Relaxed structures: Pm-3m PbTiO3(100) on F-43m AlP(100)

2 cells of PbTiO3(100) on 2 of AlP(100), with [01-1] along [001]; the film is strained by −1.7% and −1.7% in the plane and +1.6% along its normal. The learned potential PET-MAD placed the film on the substrate, for up to three pairs of terminations. DFT then relaxed up to 6 Å on each side of the interface, with the rest of the substrate held and the rest of the film rigid, and the same atoms of each slab alone.

The interface (14 Al, 30 O, 14 P, 10 Pb and 10 Ti atoms), relaxed in r2SCAN+rVV10:
78
Lattice="3.8633 3.8633 0 -3.8633 3.8633 0 0 0 50.4" pbc="T T F"
P -1.929 3.616 6.795
P 1.932 4.116 6.796
Al -1.928 5.798 6.823
Al -3.862 3.863 8.203
Al 0 3.86 8.206
P 0.017 1.929 9.596
P -0.017 5.794 9.594
Al 1.932 5.794 10.946
Al -1.929 5.796 10.971
P -1.932 3.863 12.323
P 1.932 3.863 12.323
Al 0 0 13.689
Al 0 3.863 13.689
P 0 1.932 15.055
P 0 5.795 15.055
Al -1.932 1.932 16.421
Al 1.932 1.932 16.421
P -1.932 3.863 17.787
P 1.932 3.863 17.787
Al 0 3.884 19.159
Al 0 7.695 19.151
P 0 1.919 20.473
P 0 5.796 20.569
Al -1.867 1.935 21.9
Al 1.866 1.935 21.9
P -1.933 3.863 23.252
P 1.933 3.864 23.253
Al 0 4.649 24.517
O -1.368 5.484 25.553
O 1.368 5.484 25.553
Ti -2.076 3.401 25.712
Ti 2.077 3.402 25.712
O -0.001 3.284 25.753
O 0 0.081 25.862
O -1.931 3.603 27.733
O 1.931 3.602 27.733
Pb 0 1.514 27.785
Pb -0.001 5.268 27.821
Ti -1.941 3.478 29.749
Ti 1.94 3.478 29.748
O 0 3.659 29.764
O -2.016 5.48 29.752
O 2.016 5.48 29.752
O 0 7.351 29.761
Pb 0 1.592 31.737
O -1.932 3.524 31.737
O 1.931 3.524 31.737
Pb 0 5.455 31.737
Ti -1.932 3.524 33.733
O 0 3.524 33.733
Ti 1.931 3.524 33.733
O -1.932 5.455 33.733
O 1.931 5.455 33.733
O 0 7.387 33.733
Pb 0 1.592 35.729
O -1.932 3.524 35.729
O 1.931 3.524 35.729
Pb 0 5.455 35.729
Ti -1.932 3.524 37.725
O 0 3.524 37.725
Ti 1.931 3.524 37.725
O -1.932 5.455 37.725
O 1.931 5.455 37.725
O 0 7.387 37.725
Pb 0.177 1.611 39.685
O -2.006 3.517 39.71
O 1.858 3.517 39.71
Pb 0.177 5.474 39.685
O -0.032 3.506 41.711
O -0.032 7.369 41.711
Ti -1.829 3.533 41.761
Ti 2.035 3.533 41.761
O -2.061 5.45 41.757
O 1.802 5.449 41.757
Pb 0.396 1.61 43.657
O -2.054 3.52 43.658
O 1.81 3.52 43.658
Pb 0.396 5.474 43.657

The strained slab of Pm-3m PbTiO3(100) alone (30 O, 10 Pb and 10 Ti atoms), relaxed in r2SCAN+rVV10:
50
Lattice="3.8633 3.8633 0 -3.8633 3.8633 0 0 0 32" pbc="T T F"
O -0.03 3.443 7.059
O -1.963 5.4 7.051
O 1.879 5.4 7.052
O -0.03 7.327 7.059
Ti -1.897 3.546 7.201
Ti 1.966 3.546 7.201
Pb 0.043 1.625 8.896
Pb 0.043 5.49 8.898
O -1.958 3.477 9.041
O 1.909 3.474 9.041
Ti -1.903 3.546 11.093
Ti 1.966 3.541 11.093
O -0.019 3.61 11.063
O -2.105 5.415 11.062
O 2.044 5.414 11.062
O -0.019 7.19 11.062
Pb -0.001 1.573 13.035
O -1.932 3.504 13.035
O 1.931 3.504 13.035
Pb -0.001 5.436 13.035
Ti -1.932 3.504 15.031
O -0.001 3.504 15.031
Ti 1.931 3.504 15.031
O -1.932 5.436 15.031
O 1.931 5.436 15.031
O -0.001 7.368 15.031
Pb -0.001 1.573 17.028
O -1.932 3.504 17.028
O 1.931 3.504 17.028
Pb -0.001 5.436 17.028
Ti -1.932 3.504 19.024
O -0.001 3.504 19.024
Ti 1.931 3.504 19.024
O -1.932 5.436 19.024
O 1.931 5.436 19.024
O -0.001 7.368 19.024
Pb 0.177 1.591 20.984
O -2.006 3.497 21.009
O 1.858 3.497 21.009
Pb 0.177 5.455 20.984
O -0.033 3.486 23.01
O -0.033 7.35 23.01
Ti -1.829 3.513 23.059
Ti 2.034 3.513 23.059
O -2.061 5.43 23.055
O 1.802 5.43 23.055
Pb 0.395 1.591 24.956
O -2.054 3.501 24.956
O 1.809 3.501 24.956
Pb 0.396 5.454 24.956

The interface (14 Al, 30 O, 14 P, 10 Pb and 10 Ti atoms), relaxed in r2SCAN+rVV10:
78
Lattice="3.8633 3.8633 0 -3.8633 3.8633 0 0 0 50.4" pbc="T T F"
P -1.929 3.616 6.595
P 1.932 4.116 6.596
Al -1.928 5.798 6.623
Al -3.862 3.863 8.003
Al 0 3.86 8.006
P 0.017 1.929 9.396
P -0.017 5.794 9.393
Al 1.932 5.794 10.746
Al -1.929 5.796 10.771
P -1.932 3.863 12.123
P 1.932 3.863 12.123
Al 0 0 13.489
Al 0 3.863 13.489
P 0 1.932 14.855
P 0 5.795 14.855
Al -1.932 1.932 16.221
Al 1.932 1.932 16.221
P -1.932 3.863 17.587
P 1.932 3.863 17.587
Al 0 0.007 18.957
Al 0 3.855 18.954
P 0 1.932 20.338
P 0 5.792 20.307
Al -1.912 5.769 21.694
Al 1.911 5.773 21.693
P -2.11 3.85 23.093
P 2.105 3.849 23.088
Al -0.002 3.731 23.904
O 0.027 3.678 25.681
Pb -2.037 5.339 25.826
Pb 2.014 5.334 25.787
O -0.019 0.036 25.997
O -1.912 3.496 27.811
O 1.907 4.032 27.828
O -0.276 5.627 27.802
Ti -0.01 7.453 27.81
O 0.285 1.819 27.886
Ti 0 3.625 27.903
O 0.01 3.731 29.828
Pb -1.952 5.529 29.86
Pb 1.95 5.522 29.854
O -0.017 7.609 29.86
O -0.002 1.758 31.848
O -1.933 3.69 31.848
Ti -0.002 3.69 31.848
O 1.93 3.69 31.848
O -0.002 5.622 31.848
Ti -0.002 7.553 31.848
O -0.002 3.69 33.844
Pb -1.933 5.622 33.844
Pb 1.93 5.622 33.844
O -0.002 7.553 33.844
O -0.002 1.758 35.84
O -1.933 3.69 35.84
Ti -0.002 3.69 35.84
O 1.93 3.69 35.84
O -0.002 5.622 35.84
Ti -0.002 7.553 35.84
O -0.002 3.69 37.837
Pb -1.933 5.622 37.837
Pb 1.93 5.622 37.837
O -0.002 7.553 37.837
O 0.042 1.734 39.802
O -1.908 3.648 39.805
O 1.955 3.648 39.805
Ti -0.04 3.723 39.778
O 0.042 5.597 39.802
Ti -0.04 7.587 39.778
O 0.034 3.653 41.822
O 0.034 7.516 41.822
Pb -2.014 5.703 41.943
Pb 1.85 5.703 41.943
Ti -0.053 3.744 43.666
Ti -0.053 7.607 43.666
O 0.053 1.721 43.822
O -1.895 3.636 43.819
O 1.968 3.636 43.819
O 0.053 5.584 43.822

The strained slab of Pm-3m PbTiO3(100) alone (30 O, 10 Pb and 10 Ti atoms), relaxed in r2SCAN+rVV10:
50
Lattice="3.8633 3.8633 0 -3.8633 3.8633 0 0 0 32" pbc="T T F"
Pb -1.677 1.892 7.031
Pb -1.801 5.878 7.032
O 0.127 3.425 7.087
O 3.597 3.818 7.088
O -1.948 4.062 8.859
O 0.37 5.608 8.859
O -0.464 1.745 9.05
Ti 0.083 3.749 8.95
Ti 0.057 7.638 8.951
O 1.916 3.228 9.05
O -0.044 3.692 10.987
Pb -1.881 5.66 11.05
Pb 1.967 5.676 11.05
O 0.001 7.51 10.988
O -0.004 1.756 12.998
O -1.935 3.688 12.998
Ti -0.004 3.688 12.998
O 1.928 3.688 12.998
O -0.004 5.619 12.998
Ti -0.004 7.551 12.998
O -0.004 3.688 14.994
Pb -1.935 5.619 14.994
Pb 1.928 5.619 14.994
O -0.004 7.551 14.994
O -0.004 1.756 16.991
O -1.935 3.688 16.991
Ti -0.004 3.688 16.991
O 1.928 3.688 16.991
O -0.004 5.619 16.991
Ti -0.004 7.551 16.991
O -0.004 3.688 18.987
Pb -1.935 5.619 18.987
Pb 1.928 5.619 18.987
O -0.004 7.551 18.987
Ti -0.042 3.721 20.928
Ti -0.042 7.585 20.928
O 0.04 1.732 20.953
O -1.91 3.646 20.955
O 1.953 3.646 20.955
O 0.04 5.595 20.953
O 0.032 3.651 22.972
O 0.032 7.514 22.972
Pb -2.016 5.701 23.093
Pb 1.848 5.701 23.093
Ti -0.055 3.742 24.816
Ti -0.055 7.605 24.816
O 0.051 1.718 24.973
O -1.898 3.634 24.97
O 1.966 3.634 24.97
O 0.051 5.582 24.973
